Relaxed structures from a DFT study of these cases:
- a single Ir adatom on Cu(111)
- a 2-atom Ir cluster on Cu(111)
- a 3-atom Ir cluster on Cu(111)
- a 4-atom Ir cluster on Cu(111)
- a 5-atom Ir cluster on Cu(111)
- a 6-atom Ir cluster on Cu(111)

They can include metastable forms and reference structures, such as a clean host or a free molecule. Learned potentials proposed many of the starting structures, and made any amorphous part.

A slab (Cu64Ir5, net moment 4.4 μB), relaxed in r2SCAN+rVV10 with the first 32 atoms held:
69
Lattice="10.0709 0 0 5.0354 8.7217 0 0 0 24.7" pbc="T T F"
Cu 1.259 0.727 2
Cu 3.777 0.727 2
Cu 6.294 0.727 2
Cu 8.812 0.727 2
Cu 2.518 2.907 2
Cu 5.035 2.907 2
Cu 7.553 2.907 2
Cu 10.071 2.907 2
Cu 3.777 5.088 2
Cu 6.294 5.088 2
Cu 8.812 5.088 2
Cu 11.33 5.088 2
Cu 5.035 7.268 2
Cu 7.553 7.268 2
Cu 10.071 7.268 2
Cu 12.589 7.268 2
Cu 2.518 1.454 4.056
Cu 5.035 1.454 4.056
Cu 7.553 1.454 4.056
Cu 10.071 1.454 4.056
Cu 3.777 3.634 4.056
Cu 6.294 3.634 4.056
Cu 8.812 3.634 4.056
Cu 11.33 3.634 4.056
Cu 5.035 5.814 4.056
Cu 7.553 5.814 4.056
Cu 10.071 5.814 4.056
Cu 12.589 5.814 4.056
Cu 6.294 7.995 4.056
Cu 8.812 7.995 4.056
Cu 11.33 7.995 4.056
Cu 13.848 7.995 4.056
Cu 6.296 2.184 6.021
Cu 0.011 0 6.097
Cu 2.519 0.003 6.102
Cu 1.27 2.197 6.135
Cu 3.764 2.178 6.081
Cu 8.846 2.167 6.059
Cu 2.521 4.366 6.129
Cu 5.037 4.382 6.081
Cu 7.563 4.398 6.062
Cu 3.775 6.533 6.134
Cu 6.299 6.549 6.101
Cu 8.833 6.536 6.146
Cu 10.049 8.704 6.061
Cu 12.623 8.709 6.058
Cu 10.071 4.355 6.152
Cu 11.341 6.555 6.151
Cu 6.3 0.678 7.937
Cu 7.602 2.936 7.936
Cu 5.049 2.906 8.012
Cu 1.266 0.72 8.144
Cu 5.051 7.276 8.145
Cu 3.734 0.698 8.159
Cu 8.854 0.709 8.152
Cu 2.514 2.914 8.213
Cu 3.775 5.098 8.214
Cu 6.305 5.15 8.161
Cu 11.333 5.093 8.193
Cu 7.56 7.271 8.154
Cu 10.078 7.276 8.249
Cu 10.105 2.897 8.256
Cu 8.814 5.087 8.25
Cu 12.621 7.254 8.256
Ir 5.21 1.35 10.068
Ir 6.475 3.545 10.069
Ir 7.306 0.194 10.165
Ir 8.523 2.311 10.164
Ir 3.992 3.516 10.221

A slab (Cu64Ir5, net moment 4.4 μB), relaxed in r2SCAN+rVV10 with the first 32 atoms held:
69
Lattice="10.0709 0 0 5.0354 8.7217 0 0 0 24.7" pbc="T T F"
Cu 1.259 0.727 2
Cu 3.777 0.727 2
Cu 6.294 0.727 2
Cu 8.812 0.727 2
Cu 2.518 2.907 2
Cu 5.035 2.907 2
Cu 7.553 2.907 2
Cu 10.071 2.907 2
Cu 3.777 5.088 2
Cu 6.294 5.088 2
Cu 8.812 5.088 2
Cu 11.33 5.088 2
Cu 5.035 7.268 2
Cu 7.553 7.268 2
Cu 10.071 7.268 2
Cu 12.589 7.268 2
Cu 2.518 1.454 4.056
Cu 5.035 1.454 4.056
Cu 7.553 1.454 4.056
Cu 10.071 1.454 4.056
Cu 3.777 3.634 4.056
Cu 6.294 3.634 4.056
Cu 8.812 3.634 4.056
Cu 11.33 3.634 4.056
Cu 5.035 5.814 4.056
Cu 7.553 5.814 4.056
Cu 10.071 5.814 4.056
Cu 12.589 5.814 4.056
Cu 6.294 7.995 4.056
Cu 8.812 7.995 4.056
Cu 11.33 7.995 4.056
Cu 13.848 7.995 4.056
Cu 10.058 0.007 6.03
Cu 6.305 6.527 6.043
Cu 7.572 8.719 6.043
Cu 3.768 2.18 6.121
Cu 6.293 2.181 6.11
Cu 8.822 2.181 6.116
Cu 11.329 2.223 6.063
Cu 5.032 4.37 6.122
Cu 7.565 4.364 6.117
Cu 10.068 4.359 6.136
Cu 8.836 6.527 6.075
Cu 11.33 6.545 6.138
Cu 13.81 6.52 6.063
Cu 10.076 8.71 6.116
Cu 12.593 8.713 6.116
Cu 2.522 4.359 6.153
Cu 1.281 0.765 7.936
Cu 5.009 7.23 7.938
Cu 7.564 7.262 8.013
Cu 6.301 0.727 8.147
Cu 5.036 2.908 8.147
Cu 7.557 2.902 8.147
Cu 3.829 0.748 8.17
Cu 8.793 0.741 8.153
Cu 2.518 2.904 8.243
Cu 10.065 2.929 8.243
Cu 6.304 5.035 8.174
Cu 3.779 5.09 8.241
Cu 8.835 5.084 8.214
Cu 11.339 5.083 8.197
Cu 10.085 7.253 8.216
Cu 12.566 7.266 8.246
Ir 2.351 0.104 10.081
Ir 6.118 6.643 10.083
Ir 10.331 1.27 10.155
Ir 8.601 6.657 10.235
Ir 14.137 7.875 10.157

A slab (Cu64Ir5, net moment 3.9 μB), relaxed in r2SCAN+rVV10 with the first 32 atoms held:
69
Lattice="10.0709 0 0 5.0354 8.7217 0 0 0 24.7" pbc="T T F"
Cu 1.259 0.727 2
Cu 3.777 0.727 2
Cu 6.294 0.727 2
Cu 8.812 0.727 2
Cu 2.518 2.907 2
Cu 5.035 2.907 2
Cu 7.553 2.907 2
Cu 10.071 2.907 2
Cu 3.777 5.088 2
Cu 6.294 5.088 2
Cu 8.812 5.088 2
Cu 11.33 5.088 2
Cu 5.035 7.268 2
Cu 7.553 7.268 2
Cu 10.071 7.268 2
Cu 12.589 7.268 2
Cu 2.518 1.454 4.056
Cu 5.035 1.454 4.056
Cu 7.553 1.454 4.056
Cu 10.071 1.454 4.056
Cu 3.777 3.634 4.056
Cu 6.294 3.634 4.056
Cu 8.812 3.634 4.056
Cu 11.33 3.634 4.056
Cu 5.035 5.814 4.056
Cu 7.553 5.814 4.056
Cu 10.071 5.814 4.056
Cu 12.589 5.814 4.056
Cu 6.294 7.995 4.056
Cu 8.812 7.995 4.056
Cu 11.33 7.995 4.056
Cu 13.848 7.995 4.056
Cu 8.802 6.554 6.032
Cu 0.006 0.005 6.123
Cu 2.529 0.014 6.102
Cu 5.04 0.044 6.058
Cu 7.549 0 6.129
Cu 1.265 2.179 6.109
Cu 3.783 2.191 6.108
Cu 6.318 2.174 6.149
Cu 8.817 2.196 6.129
Cu 7.523 4.346 6.057
Cu 10.103 4.349 6.058
Cu 2.542 4.355 6.09
Cu 5.036 4.362 6.108
Cu 3.788 6.549 6.109
Cu 6.294 6.537 6.102
Cu 11.363 6.53 6.057
Cu 8.806 5.034 7.925
Cu 10.121 7.311 7.924
Cu 11.392 5.061 8.117
Cu 7.526 7.292 8.112
Cu 1.276 0.726 8.166
Cu 6.296 0.719 8.25
Cu 8.818 0.732 8.153
Cu 3.773 0.778 8.196
Cu 2.53 2.909 8.16
Cu 5.048 2.909 8.154
Cu 7.567 2.921 8.249
Cu 10.107 2.864 8.207
Cu 3.788 5.089 8.16
Cu 6.256 5.078 8.195
Cu 5.053 7.266 8.165
Cu 12.651 7.271 8.207
Ir 9.887 4.514 10.113
Ir 7.781 5.724 10.099
Ir 11.114 6.638 10.113
Ir 9.013 7.855 10.098
Ir 9.437 6.189 11.975

A slab (Cu64Ir5, net moment 3.5 μB), relaxed in RPBE with the first 32 atoms held:
69
Lattice="10.3891 0 0 5.1946 8.9972 0 0 0 25.4805" pbc="T T F"
Cu 1.299 0.75 2.063
Cu 3.896 0.75 2.063
Cu 6.493 0.75 2.063
Cu 9.091 0.75 2.063
Cu 2.598 2.999 2.063
Cu 5.194 2.999 2.063
Cu 7.792 2.999 2.063
Cu 10.389 2.999 2.063
Cu 3.896 5.249 2.063
Cu 6.493 5.249 2.063
Cu 9.091 5.249 2.063
Cu 11.688 5.249 2.063
Cu 5.194 7.498 2.063
Cu 7.792 7.498 2.063
Cu 10.389 7.498 2.063
Cu 12.987 7.498 2.063
Cu 2.598 1.5 4.184
Cu 5.194 1.5 4.184
Cu 7.792 1.5 4.184
Cu 10.389 1.5 4.184
Cu 3.896 3.749 4.184
Cu 6.493 3.749 4.184
Cu 9.091 3.749 4.184
Cu 11.688 3.749 4.184
Cu 5.194 5.998 4.184
Cu 7.792 5.998 4.184
Cu 10.389 5.998 4.184
Cu 12.987 5.998 4.184
Cu 6.493 8.248 4.184
Cu 9.091 8.248 4.184
Cu 11.688 8.248 4.184
Cu 14.286 8.248 4.184
Cu 9.122 2.23 6.242
Cu 6.491 2.251 6.204
Cu 7.796 4.534 6.244
Cu 10.36 8.976 6.244
Cu 13.019 8.98 6.242
Cu 2.595 0.001 6.288
Cu 3.876 2.244 6.268
Cu 11.696 2.268 6.331
Cu 5.189 4.519 6.268
Cu 10.382 4.487 6.343
Cu 12.985 4.5 6.321
Cu 6.491 6.75 6.288
Cu 9.107 6.739 6.33
Cu 14.273 6.732 6.331
Cu 11.695 6.761 6.343
Cu 5.198 8.996 6.286
Cu 6.494 0.691 8.167
Cu 5.204 2.994 8.248
Cu 7.843 3.028 8.167
Cu 1.302 0.741 8.384
Cu 3.849 0.716 8.421
Cu 9.127 0.729 8.419
Cu 6.499 5.306 8.42
Cu 11.682 5.252 8.437
Cu 5.204 7.5 8.384
Cu 7.792 7.498 8.393
Cu 2.593 3.011 8.489
Cu 10.411 2.982 8.531
Cu 3.884 5.247 8.489
Cu 9.087 5.247 8.499
Cu 10.389 7.501 8.499
Cu 13.013 7.488 8.531
Ir 5.398 1.398 10.333
Ir 6.683 3.625 10.333
Ir 7.508 0.233 10.451
Ir 8.747 2.381 10.451
Ir 4.178 3.586 10.526

A slab (Cu64Ir5, net moment 2.6 μB), relaxed in PBEsol with the first 32 atoms held:
69
Lattice="10.08 0 0 5.04 8.7295 0 0 0 24.7222" pbc="T T F"
Cu 1.26 0.728 2.002
Cu 3.78 0.728 2.002
Cu 6.3 0.728 2.002
Cu 8.82 0.728 2.002
Cu 2.52 2.91 2.002
Cu 5.04 2.91 2.002
Cu 7.56 2.91 2.002
Cu 10.08 2.91 2.002
Cu 3.78 5.093 2.002
Cu 6.3 5.093 2.002
Cu 8.82 5.093 2.002
Cu 11.34 5.093 2.002
Cu 5.04 7.275 2.002
Cu 7.56 7.275 2.002
Cu 10.08 7.275 2.002
Cu 12.6 7.275 2.002
Cu 2.52 1.455 4.06
Cu 5.04 1.455 4.06
Cu 7.56 1.455 4.06
Cu 10.08 1.455 4.06
Cu 3.78 3.637 4.06
Cu 6.3 3.637 4.06
Cu 8.82 3.637 4.06
Cu 11.34 3.637 4.06
Cu 5.04 5.819 4.06
Cu 7.56 5.819 4.06
Cu 10.08 5.819 4.06
Cu 12.6 5.819 4.06
Cu 6.3 8.002 4.06
Cu 8.82 8.002 4.06
Cu 11.34 8.002 4.06
Cu 13.861 8.002 4.06
Cu 6.299 2.185 6.022
Cu 2.517 0 6.106
Cu 1.269 2.198 6.142
Cu 3.762 2.179 6.086
Cu 8.854 2.166 6.062
Cu 5.037 4.386 6.086
Cu 7.567 4.402 6.065
Cu 12.599 4.368 6.138
Cu 3.773 6.536 6.141
Cu 6.301 6.554 6.106
Cu 5.048 8.728 6.103
Cu 10.053 8.709 6.065
Cu 12.633 8.712 6.062
Cu 10.076 4.358 6.16
Cu 8.838 6.539 6.153
Cu 11.347 6.558 6.16
Cu 6.304 0.678 7.933
Cu 7.606 2.935 7.933
Cu 5.051 2.906 8.013
Cu 1.263 0.72 8.15
Cu 3.732 0.695 8.165
Cu 8.859 0.708 8.165
Cu 2.514 2.916 8.229
Cu 3.774 5.099 8.229
Cu 11.339 5.096 8.205
Cu 6.306 5.154 8.165
Cu 5.051 7.28 8.151
Cu 7.564 7.275 8.159
Cu 10.112 2.898 8.267
Cu 8.817 5.088 8.262
Cu 10.084 7.283 8.262
Cu 12.629 7.257 8.267
Ir 5.216 1.345 10.053
Ir 8.517 2.317 10.15
Ir 6.485 3.544 10.053
Ir 7.295 0.201 10.15
Ir 4.014 3.504 10.222

A slab (Cu64Ir5, net moment 3.5 μB), relaxed in RPBE with the first 32 atoms held:
69
Lattice="10.3891 0 0 5.1946 8.9972 0 0 0 25.4805" pbc="T T F"
Cu 1.299 0.75 2.063
Cu 3.896 0.75 2.063
Cu 6.493 0.75 2.063
Cu 9.091 0.75 2.063
Cu 2.598 2.999 2.063
Cu 5.194 2.999 2.063
Cu 7.792 2.999 2.063
Cu 10.389 2.999 2.063
Cu 3.896 5.249 2.063
Cu 6.493 5.249 2.063
Cu 9.091 5.249 2.063
Cu 11.688 5.249 2.063
Cu 5.194 7.498 2.063
Cu 7.792 7.498 2.063
Cu 10.389 7.498 2.063
Cu 12.987 7.498 2.063
Cu 2.598 1.5 4.184
Cu 5.194 1.5 4.184
Cu 7.792 1.5 4.184
Cu 10.389 1.5 4.184
Cu 3.896 3.749 4.184
Cu 6.493 3.749 4.184
Cu 9.091 3.749 4.184
Cu 11.688 3.749 4.184
Cu 5.194 5.998 4.184
Cu 7.792 5.998 4.184
Cu 10.389 5.998 4.184
Cu 12.987 5.998 4.184
Cu 6.493 8.248 4.184
Cu 9.091 8.248 4.184
Cu 11.688 8.248 4.184
Cu 14.286 8.248 4.184
Cu 5.191 0.041 6.241
Cu 7.754 4.481 6.241
Cu 10.418 4.483 6.243
Cu 11.716 6.731 6.243
Cu 9.075 6.757 6.218
Cu 0 0 6.306
Cu 2.604 0.008 6.292
Cu 1.295 2.244 6.297
Cu 6.513 2.238 6.333
Cu 3.895 2.252 6.297
Cu 9.091 2.264 6.319
Cu 2.615 4.488 6.276
Cu 5.192 4.498 6.297
Cu 6.489 6.738 6.292
Cu 3.898 6.753 6.297
Cu 12.974 8.989 6.318
Cu 9.075 5.184 8.161
Cu 10.437 7.543 8.161
Cu 1.305 0.748 8.404
Cu 9.091 0.75 8.393
Cu 2.606 2.993 8.399
Cu 5.201 2.996 8.395
Cu 3.905 5.244 8.399
Cu 11.748 5.214 8.374
Cu 5.2 7.493 8.404
Cu 7.753 7.52 8.369
Cu 6.49 0.741 8.496
Cu 3.885 0.787 8.472
Cu 7.798 3.007 8.496
Cu 10.42 2.961 8.483
Cu 6.455 5.239 8.472
Cu 13.035 7.491 8.483
Ir 10.184 4.684 10.398
Ir 8.056 5.909 10.383
Ir 11.425 6.834 10.398
Ir 9.3 8.064 10.383
Ir 9.729 6.38 12.284

A slab (Cu64Ir5, net moment 2.4 μB), relaxed in PBEsol with the first 32 atoms held:
69
Lattice="10.08 0 0 5.04 8.7295 0 0 0 24.7222" pbc="T T F"
Cu 1.26 0.728 2.002
Cu 3.78 0.728 2.002
Cu 6.3 0.728 2.002
Cu 8.82 0.728 2.002
Cu 2.52 2.91 2.002
Cu 5.04 2.91 2.002
Cu 7.56 2.91 2.002
Cu 10.08 2.91 2.002
Cu 3.78 5.093 2.002
Cu 6.3 5.093 2.002
Cu 8.82 5.093 2.002
Cu 11.34 5.093 2.002
Cu 5.04 7.275 2.002
Cu 7.56 7.275 2.002
Cu 10.08 7.275 2.002
Cu 12.6 7.275 2.002
Cu 2.52 1.455 4.06
Cu 5.04 1.455 4.06
Cu 7.56 1.455 4.06
Cu 10.08 1.455 4.06
Cu 3.78 3.637 4.06
Cu 6.3 3.637 4.06
Cu 8.82 3.637 4.06
Cu 11.34 3.637 4.06
Cu 5.04 5.819 4.06
Cu 7.56 5.819 4.06
Cu 10.08 5.819 4.06
Cu 12.6 5.819 4.06
Cu 6.3 8.002 4.06
Cu 8.82 8.002 4.06
Cu 11.34 8.002 4.06
Cu 13.861 8.002 4.06
Cu 8.806 6.558 6.033
Cu 0.003 0.003 6.129
Cu 2.528 0.014 6.107
Cu 5.041 0.044 6.062
Cu 1.263 2.178 6.115
Cu 3.783 2.191 6.115
Cu 8.821 2.196 6.135
Cu 7.525 4.347 6.062
Cu 10.11 4.349 6.06
Cu 2.543 4.356 6.095
Cu 5.037 4.364 6.115
Cu 6.295 6.54 6.107
Cu 11.372 6.534 6.06
Cu 3.788 6.553 6.115
Cu 12.592 8.728 6.135
Cu 6.321 2.174 6.156
Cu 8.812 5.038 7.922
Cu 10.126 7.313 7.922
Cu 11.4 5.062 8.119
Cu 7.527 7.298 8.112
Cu 1.273 0.725 8.173
Cu 8.822 0.73 8.159
Cu 3.773 0.777 8.207
Cu 2.528 2.91 8.167
Cu 5.049 2.909 8.161
Cu 10.112 2.865 8.218
Cu 3.788 5.091 8.167
Cu 6.258 5.08 8.207
Cu 5.053 7.271 8.173
Cu 12.659 7.276 8.218
Cu 6.297 0.716 8.259
Cu 7.572 2.924 8.259
Ir 9.89 4.522 10.102
Ir 7.793 5.729 10.086
Ir 11.113 6.64 10.101
Ir 9.019 7.853 10.086
Ir 9.443 6.192 11.955

A slab (Cu64Ir6), relaxed in r2SCAN+rVV10 with the first 32 atoms held:
70
Lattice="10.0709 0 0 5.0354 8.7217 0 0 0 24.7" pbc="T T F"
Cu 1.259 0.727 2
Cu 3.777 0.727 2
Cu 6.294 0.727 2
Cu 8.812 0.727 2
Cu 2.518 2.907 2
Cu 5.035 2.907 2
Cu 7.553 2.907 2
Cu 10.071 2.907 2
Cu 3.777 5.088 2
Cu 6.294 5.088 2
Cu 8.812 5.088 2
Cu 11.33 5.088 2
Cu 5.035 7.268 2
Cu 7.553 7.268 2
Cu 10.071 7.268 2
Cu 12.589 7.268 2
Cu 2.518 1.454 4.056
Cu 5.035 1.454 4.056
Cu 7.553 1.454 4.056
Cu 10.071 1.454 4.056
Cu 3.777 3.634 4.056
Cu 6.294 3.634 4.056
Cu 8.812 3.634 4.056
Cu 11.33 3.634 4.056
Cu 5.035 5.814 4.056
Cu 7.553 5.814 4.056
Cu 10.071 5.814 4.056
Cu 12.589 5.814 4.056
Cu 6.294 7.995 4.056
Cu 8.812 7.995 4.056
Cu 11.33 7.995 4.056
Cu 13.848 7.995 4.056
Cu 10.045 4.35 6.037
Cu 11.326 6.568 6.036
Cu 2.51 0.004 6.13
Cu 5.038 0.006 6.117
Cu 7.559 0.027 6.092
Cu 1.273 2.171 6.084
Cu 3.79 2.171 6.106
Cu 6.306 2.174 6.144
Cu 8.791 2.162 6.094
Cu 2.546 4.345 6.057
Cu 5.051 4.354 6.106
Cu 7.549 4.354 6.119
Cu 3.792 6.534 6.083
Cu 6.288 6.546 6.13
Cu 8.808 6.543 6.101
Cu 10.068 0.002 6.18
Cu 11.336 5.084 7.912
Cu 10.054 2.861 8.006
Cu 12.62 7.304 8.004
Cu 2.57 2.878 8.148
Cu 3.829 5.059 8.148
Cu 3.784 0.726 8.178
Cu 5.06 2.893 8.157
Cu 6.3 5.081 8.178
Cu 8.769 5.109 8.153
Cu 7.538 7.277 8.157
Cu 10.031 7.295 8.152
Cu 1.279 0.72 8.265
Cu 6.284 0.733 8.254
Cu 8.805 0.73 8.288
Cu 7.541 2.908 8.261
Cu 5.054 7.254 8.264
Ir 12.378 4.487 10.116
Ir 10.288 5.694 10.112
Ir 11.159 2.383 10.203
Ir 9.077 3.581 10.197
Ir 13.59 6.594 10.203
Ir 11.513 7.801 10.194

A slab (Cu64Ir6, net moment 1.8 μB), relaxed in r2SCAN+rVV10 with the first 32 atoms held:
70
Lattice="10.0709 0 0 5.0354 8.7217 0 0 0 24.7" pbc="T T F"
Cu 1.259 0.727 2
Cu 3.777 0.727 2
Cu 6.294 0.727 2
Cu 8.812 0.727 2
Cu 2.518 2.907 2
Cu 5.035 2.907 2
Cu 7.553 2.907 2
Cu 10.071 2.907 2
Cu 3.777 5.088 2
Cu 6.294 5.088 2
Cu 8.812 5.088 2
Cu 11.33 5.088 2
Cu 5.035 7.268 2
Cu 7.553 7.268 2
Cu 10.071 7.268 2
Cu 12.589 7.268 2
Cu 2.518 1.454 4.056
Cu 5.035 1.454 4.056
Cu 7.553 1.454 4.056
Cu 10.071 1.454 4.056
Cu 3.777 3.634 4.056
Cu 6.294 3.634 4.056
Cu 8.812 3.634 4.056
Cu 11.33 3.634 4.056
Cu 5.035 5.814 4.056
Cu 7.553 5.814 4.056
Cu 10.071 5.814 4.056
Cu 12.589 5.814 4.056
Cu 6.294 7.995 4.056
Cu 8.812 7.995 4.056
Cu 11.33 7.995 4.056
Cu 13.848 7.995 4.056
Cu 6.279 2.181 6.034
Cu 7.563 4.392 6.041
Cu 3.761 2.167 6.094
Cu 8.833 2.171 6.071
Cu 11.327 2.184 6.107
Cu 2.523 4.364 6.133
Cu 5.029 4.366 6.084
Cu 10.075 4.362 6.118
Cu 3.779 6.537 6.124
Cu 6.299 6.559 6.081
Cu 5.048 8.709 6.107
Cu 7.546 8.714 6.113
Cu 10.039 8.703 6.065
Cu 12.623 8.706 6.075
Cu 8.826 6.531 6.167
Cu 11.343 6.562 6.15
Cu 6.291 0.656 7.946
Cu 7.547 2.948 7.943
Cu 4.987 2.898 8.075
Cu 6.36 5.119 8.053
Cu 1.277 0.74 8.151
Cu 3.734 0.708 8.199
Cu 8.893 0.74 8.157
Cu 2.52 2.895 8.163
Cu 10.122 2.925 8.21
Cu 3.742 5.074 8.195
Cu 8.851 5.059 8.241
Cu 11.334 5.101 8.162
Cu 5.067 7.284 8.201
Cu 7.564 7.268 8.194
Cu 10.084 7.279 8.251
Cu 12.644 7.256 8.289
Ir 7.421 0.262 10.147
Ir 5.241 1.369 10.097
Ir 8.537 2.456 10.123
Ir 5.173 5.661 10.108
Ir 6.3 3.602 10.174
Ir 6.867 1.973 11.956

A slab (Cu64Ir6, net moment 1.7 μB), relaxed in r2SCAN+rVV10 with the first 32 atoms held:
70
Lattice="10.0709 0 0 5.0354 8.7217 0 0 0 24.7" pbc="T T F"
Cu 1.259 0.727 2
Cu 3.777 0.727 2
Cu 6.294 0.727 2
Cu 8.812 0.727 2
Cu 2.518 2.907 2
Cu 5.035 2.907 2
Cu 7.553 2.907 2
Cu 10.071 2.907 2
Cu 3.777 5.088 2
Cu 6.294 5.088 2
Cu 8.812 5.088 2
Cu 11.33 5.088 2
Cu 5.035 7.268 2
Cu 7.553 7.268 2
Cu 10.071 7.268 2
Cu 12.589 7.268 2
Cu 2.518 1.454 4.056
Cu 5.035 1.454 4.056
Cu 7.553 1.454 4.056
Cu 10.071 1.454 4.056
Cu 3.777 3.634 4.056
Cu 6.294 3.634 4.056
Cu 8.812 3.634 4.056
Cu 11.33 3.634 4.056
Cu 5.035 5.814 4.056
Cu 7.553 5.814 4.056
Cu 10.071 5.814 4.056
Cu 12.589 5.814 4.056
Cu 6.294 7.995 4.056
Cu 8.812 7.995 4.056
Cu 11.33 7.995 4.056
Cu 13.848 7.995 4.056
Cu 7.572 0.036 6.038
Cu 11.317 6.55 6.017
Cu 2.517 0.005 6.122
Cu 3.785 2.167 6.141
Cu 6.296 2.224 6.073
Cu 8.819 2.2 6.143
Cu 10.043 4.34 6.065
Cu 2.545 4.358 6.09
Cu 7.54 4.356 6.127
Cu 3.802 6.518 6.081
Cu 6.311 6.536 6.098
Cu 8.8 6.52 6.092
Cu 5.049 8.717 6.103
Cu 10.049 8.717 6.06
Cu 11.325 2.188 6.151
Cu 5.005 4.364 6.175
Cu 11.269 5.118 7.948
Cu 12.584 7.281 7.927
Cu 6.222 0.782 7.963
Cu 8.888 0.752 8.131
Cu 5.106 7.23 8.146
Cu 10.032 7.222 8.088
Cu 1.272 0.713 8.197
Cu 2.562 2.887 8.181
Cu 5.039 2.924 8.232
Cu 6.276 5.075 8.172
Cu 8.783 5.058 8.162
Cu 7.569 7.249 8.17
Cu 3.757 0.698 8.256
Cu 7.559 2.907 8.257
Cu 10.095 2.933 8.316
Cu 3.699 5.12 8.473
Ir 7.393 1.159 10.124
Ir 11.591 4.071 10.08
Ir 11.719 6.423 10.15
Ir 13.754 7.812 10.082
Ir 10.368 8.563 10.132
Ir 12.056 8.113 11.942

A slab (Cu64Ir6), relaxed in RPBE with the first 32 atoms held:
70
Lattice="10.3891 0 0 5.1946 8.9972 0 0 0 25.4805" pbc="T T F"
Cu 1.299 0.75 2.063
Cu 3.896 0.75 2.063
Cu 6.493 0.75 2.063
Cu 9.091 0.75 2.063
Cu 2.598 2.999 2.063
Cu 5.194 2.999 2.063
Cu 7.792 2.999 2.063
Cu 10.389 2.999 2.063
Cu 3.896 5.249 2.063
Cu 6.493 5.249 2.063
Cu 9.091 5.249 2.063
Cu 11.688 5.249 2.063
Cu 5.194 7.498 2.063
Cu 7.792 7.498 2.063
Cu 10.389 7.498 2.063
Cu 12.987 7.498 2.063
Cu 2.598 1.5 4.184
Cu 5.194 1.5 4.184
Cu 7.792 1.5 4.184
Cu 10.389 1.5 4.184
Cu 3.896 3.749 4.184
Cu 6.493 3.749 4.184
Cu 9.091 3.749 4.184
Cu 11.688 3.749 4.184
Cu 5.194 5.998 4.184
Cu 7.792 5.998 4.184
Cu 10.389 5.998 4.184
Cu 12.987 5.998 4.184
Cu 6.493 8.248 4.184
Cu 9.091 8.248 4.184
Cu 11.688 8.248 4.184
Cu 14.286 8.248 4.184
Cu 2.628 4.481 6.24
Cu 10.363 4.487 6.22
Cu 11.685 6.777 6.22
Cu 2.588 0.006 6.316
Cu 5.199 0.006 6.304
Cu 7.799 0.026 6.278
Cu 1.313 2.241 6.27
Cu 3.91 2.24 6.292
Cu 6.511 2.239 6.337
Cu 9.071 2.23 6.279
Cu 5.21 4.491 6.292
Cu 7.79 4.491 6.306
Cu 3.911 6.74 6.269
Cu 9.087 6.75 6.288
Cu 6.484 6.753 6.316
Cu -0.001 0.001 6.374
Cu 11.695 5.244 8.144
Cu 10.371 2.95 8.249
Cu 13.02 7.536 8.248
Cu 3.904 0.749 8.42
Cu 2.656 2.971 8.398
Cu 5.227 2.981 8.399
Cu 3.951 5.214 8.398
Cu 6.499 5.241 8.42
Cu 9.045 5.274 8.404
Cu 7.77 7.511 8.398
Cu 10.344 7.524 8.402
Cu 6.485 0.749 8.523
Cu 1.32 0.752 8.531
Cu 9.084 0.753 8.532
Cu 7.788 3.004 8.53
Cu 5.205 7.481 8.533
Ir 12.752 4.637 10.392
Ir 10.633 5.862 10.387
Ir 11.524 2.52 10.492
Ir 9.415 3.732 10.486
Ir 13.97 6.759 10.493
Ir 11.867 7.983 10.483

A slab (Cu64Ir6), relaxed in PBEsol with the first 32 atoms held:
70
Lattice="10.08 0 0 5.04 8.7295 0 0 0 24.7222" pbc="T T F"
Cu 1.26 0.728 2.002
Cu 3.78 0.728 2.002
Cu 6.3 0.728 2.002
Cu 8.82 0.728 2.002
Cu 2.52 2.91 2.002
Cu 5.04 2.91 2.002
Cu 7.56 2.91 2.002
Cu 10.08 2.91 2.002
Cu 3.78 5.093 2.002
Cu 6.3 5.093 2.002
Cu 8.82 5.093 2.002
Cu 11.34 5.093 2.002
Cu 5.04 7.275 2.002
Cu 7.56 7.275 2.002
Cu 10.08 7.275 2.002
Cu 12.6 7.275 2.002
Cu 2.52 1.455 4.06
Cu 5.04 1.455 4.06
Cu 7.56 1.455 4.06
Cu 10.08 1.455 4.06
Cu 3.78 3.637 4.06
Cu 6.3 3.637 4.06
Cu 8.82 3.637 4.06
Cu 11.34 3.637 4.06
Cu 5.04 5.819 4.06
Cu 7.56 5.819 4.06
Cu 10.08 5.819 4.06
Cu 12.6 5.819 4.06
Cu 6.3 8.002 4.06
Cu 8.82 8.002 4.06
Cu 11.34 8.002 4.06
Cu 13.861 8.002 4.06
Cu 10.054 4.354 6.041
Cu 11.336 6.574 6.041
Cu 2.512 0.004 6.134
Cu 5.043 0.007 6.122
Cu 7.566 0.028 6.098
Cu 1.275 2.172 6.088
Cu 3.794 2.173 6.111
Cu 6.313 2.175 6.149
Cu 8.799 2.163 6.098
Cu 2.549 4.348 6.062
Cu 5.056 4.357 6.111
Cu 7.556 4.358 6.122
Cu 3.796 6.54 6.087
Cu 6.293 6.552 6.134
Cu 8.815 6.55 6.106
Cu 10.077 0.002 6.185
Cu 11.346 5.088 7.919
Cu 10.064 2.864 8.007
Cu 12.631 7.31 8.007
Cu 3.788 0.727 8.183
Cu 2.573 2.88 8.153
Cu 5.066 2.895 8.164
Cu 3.833 5.062 8.153
Cu 6.305 5.086 8.183
Cu 8.776 5.114 8.157
Cu 7.544 7.284 8.163
Cu 10.039 7.302 8.157
Cu 1.28 0.72 8.272
Cu 6.293 0.737 8.266
Cu 8.814 0.73 8.3
Cu 7.549 2.912 8.265
Cu 5.057 7.261 8.27
Ir 12.389 4.489 10.115
Ir 10.295 5.696 10.113
Ir 11.175 2.4 10.195
Ir 9.092 3.591 10.187
Ir 13.593 6.585 10.195
Ir 11.516 7.788 10.187
